Relaxed structures: In0.125Ga0.875As/Al0.375Ga0.625As on GaAs(001)

Each layer is strained to the substrate's lattice, and an alloy is one quasirandom cell.

A superlattice of the two layers (Al9As48Ga35In4), relaxed in r2SCAN:
96
Lattice="7.9917 0 0 0 7.9917 0 0 0 34.2506" pbc="T T T"
Ga 0.024 4.025 0.714
Ga 3.974 4.017 0.73
In 0.025 7.982 0.716
Ga 3.967 7.972 0.731
As 5.999 4.096 2.09
As 1.996 4.003 2.19
As 5.902 7.896 2.174
As 2.084 0.006 2.275
In 5.984 2.021 3.628
Ga 2.011 5.982 3.649
Ga 5.979 5.977 3.638
Ga 2.016 2.021 3.653
As 0.087 2 5.136
As 3.997 5.979 5.077
As 7.989 5.994 5.057
As 3.914 2.008 5.158
Ga 0.015 4.012 6.512
Ga 3.984 4.011 6.513
Ga 0.014 7.977 6.512
Ga 3.983 7.974 6.514
As 5.994 0 7.923
As 2.012 4.01 7.923
As 5.982 3.997 7.903
As 1.999 7.979 7.943
Ga 2.014 2.012 9.334
Ga 5.979 2.011 9.334
Ga 2.012 5.982 9.334
Ga 5.977 5.981 9.333
As 0.001 2.084 10.711
As 0.01 5.91 10.69
As 3.995 1.993 10.79
As 3.981 5.995 10.769
Ga 0.021 4.011 12.195
Ga 3.983 4.007 12.196
In 0.022 7.981 12.218
Ga 3.977 7.976 12.211
As 5.997 4.08 13.571
As 2.004 3.994 13.656
As 5.898 7.897 13.673
As 2.095 0.004 13.758
Ga 2.025 2.024 15.132
In 5.983 2.022 15.13
Ga 2.019 5.969 15.119
Ga 5.973 5.961 15.117
As 0.001 5.989 16.518
As 0.101 1.997 16.618
As 3.995 5.962 16.562
As 3.91 2.018 16.659
Ga 0.021 4.019 17.981
Ga 3.978 4.016 18.033
Al 0.019 7.964 17.975
Ga 3.977 7.962 17.987
As 1.987 4.014 19.436
As 6.007 3.994 19.394
As 1.993 7.967 19.417
As 5.998 7.988 19.376
Al 1.996 1.991 20.812
Al 5.996 1.991 20.802
Ga 1.996 5.993 20.848
Ga 5.996 5.993 20.803
As 3.998 1.995 22.216
As 7.989 1.993 22.22
As 4.007 5.997 22.235
As 7.981 5.996 22.241
Al 3.999 0.005 23.643
Al 7.988 0.003 23.639
Ga 3.999 3.994 23.639
Al 7.988 3.99 23.633
As 5.996 0.001 25.047
As 1.995 3.995 25.045
As 5.996 3.994 25.05
As 1.995 7.991 25.042
Ga 1.995 1.996 26.459
Ga 5.995 1.996 26.46
Ga 1.995 5.995 26.459
Ga 5.995 5.995 26.46
As 3.997 1.988 27.859
As 7.989 1.994 27.877
As 3.996 6.005 27.862
As 7.99 5.997 27.879
Ga 3.998 3.996 29.242
Ga 3.997 0.002 29.289
Al 7.986 0 29.297
Ga 7.987 3.995 29.284
As 1.998 0.014 30.702
As 5.99 0.007 30.719
As 2.021 3.982 30.662
As 5.967 3.989 30.679
Al 2.02 2.017 32.117
Al 5.967 2.016 32.126
Ga 2.017 5.976 32.062
Ga 5.966 5.975 32.105
As 0.019 5.91 33.437
As 0.002 2.101 33.475
As 3.966 5.993 33.533
As 3.989 2 33.578
